Relaxed crystal structures

Pt2Si (P-62m), relaxed in PBE:
{"group": "P-62m", "cell": {"a": 6.53, "c": 3.625}, "sites": [["Pt", "3f", 0.277, 0, 0], ["Pt", "3g", 0.6187, 0, 0.5], ["Si", "2c", "1/3", "2/3", 0], ["Si", "1b", 0, 0, 0.5]]}

Rh2Si (Pnma), relaxed in PBE:
{"group": "Pnma", "cell": {"a": 5.477, "b": 3.956, "c": 7.43}, "sites": [["Rh", "4c", 0.8406, 0.25, 0.0701], ["Rh", "4c", 0.9739, 0.25, 0.6971], ["Si", "4c", 0.2782, 0.25, 0.1058]]}

Pt2PdSi (Pnma), relaxed in PBE:
{"group": "Pnma", "cell": {"a": 5.78, "b": 7.622, "c": 5.455}, "sites": [["Pt", "8d", 0.1829, 0.0499, 0.3145], ["Pd", "4c", 0.0043, 0.25, 0.9072], ["Si", "4c", 0.9025, 0.25, 0.4759]]}

Rh2PdSi (Pnma), relaxed in PBE:
{"group": "Pnma", "cell": {"a": 5.375, "b": 7.861, "c": 5.302}, "sites": [["Rh", "8d", 0.1805, 0.0162, 0.3186], ["Pd", "4c", 0.002, 0.25, 0.9685], ["Si", "4c", 0.9577, 0.25, 0.4903]]}

IrPtSi (F-43m), relaxed in PBE:
{"group": "F-43m", "cell": {"a": 5.678}, "sites": [["Ir", "4c", 0.25, 0.25, 0.25], ["Pt", "4d", 0.75, 0.75, 0.75], ["Si", "4a", 0, 0, 0]]}

PdPtSi (I-4m2), relaxed in PBE:
{"group": "I-4m2", "cell": {"a": 3.988, "c": 5.926}, "sites": [["Pt", "2c", 0, 0.5, 0.25], ["Pd", "2d", 0, 0.5, 0.75], ["Si", "2a", 0, 0, 0]]}

Pd2Pt4Si3 (I-4m2), relaxed in PBE:
{"group": "I-4m2", "cell": {"a": 3.97, "c": 17.994}, "sites": [["Pt", "2c", 0, 0.5, 0.25], ["Pt", "2d", 0, 0.5, 0.75], ["Pt", "4f", 0, 0.5, 0.583], ["Pd", "4f", 0, 0.5, 0.0831], ["Si", "2a", 0, 0, 0], ["Si", "4e", 0, 0, 0.3333]]}

PdPtSi (P-62m), relaxed in PBE:
{"group": "P-62m", "cell": {"a": 6.464, "c": 3.658}, "sites": [["Pt", "3f", 0.2675, 0, 0], ["Pd", "3g", 0.6066, 0, 0.5], ["Si", "2c", "1/3", "2/3", 0], ["Si", "1b", 0, 0, 0.5]]}

RhPd3Pt2Si3 (Amm2), relaxed in PBE:
{"group": "Amm2", "cell": {"a": 3.709, "b": 11.176, "c": 6.317}, "sites": [["Rh", "2a", 0, 0, 0.263], ["Pt", "4d", 0, 0.1336, 0.8678], ["Pd", "2b", 0.5, 0, 0.607], ["Pd", "4e", 0.5, 0.3046, 0.7092], ["Si", "4d", 0, 0.3359, 0.9942], ["Si", "2b", 0.5, 0, 0.0097]]}

NiPd3Pt2Si3 (Amm2), relaxed in PBE:
{"group": "Amm2", "cell": {"a": 3.627, "b": 11.109, "c": 6.306}, "sites": [["Ni", "2a", 0, 0, 0.263], ["Pt", "4d", 0, 0.1333, 0.8759], ["Pd", "2b", 0.5, 0, 0.5974], ["Pd", "4e", 0.5, 0.3148, 0.7281], ["Si", "4d", 0, 0.3388, 0.9999], ["Si", "2b", 0.5, 0, 0.0118]]}

Ni2Pd5Pt5Si6 (Amm2), relaxed in PBE:
{"group": "Amm2", "cell": {"a": 7.249, "b": 11.118, "c": 6.314}, "sites": [["Ni", "4c", 0.2464, 0, 0.266], ["Pt", "8f", 0.2521, 0.1344, 0.8795], ["Pt", "2a", 0, 0, 0.6032], ["Pd", "2b", 0.5, 0, 0.6008], ["Pd", "4d", 0, 0.3129, 0.7243], ["Pd", "4e", 0.5, 0.3169, 0.7346], ["Si", "8f", 0.2472, 0.3399, 0.0031], ["Si", "2a", 0, 0, 0.011], ["Si", "2b", 0.5, 0, 0.0173]]}
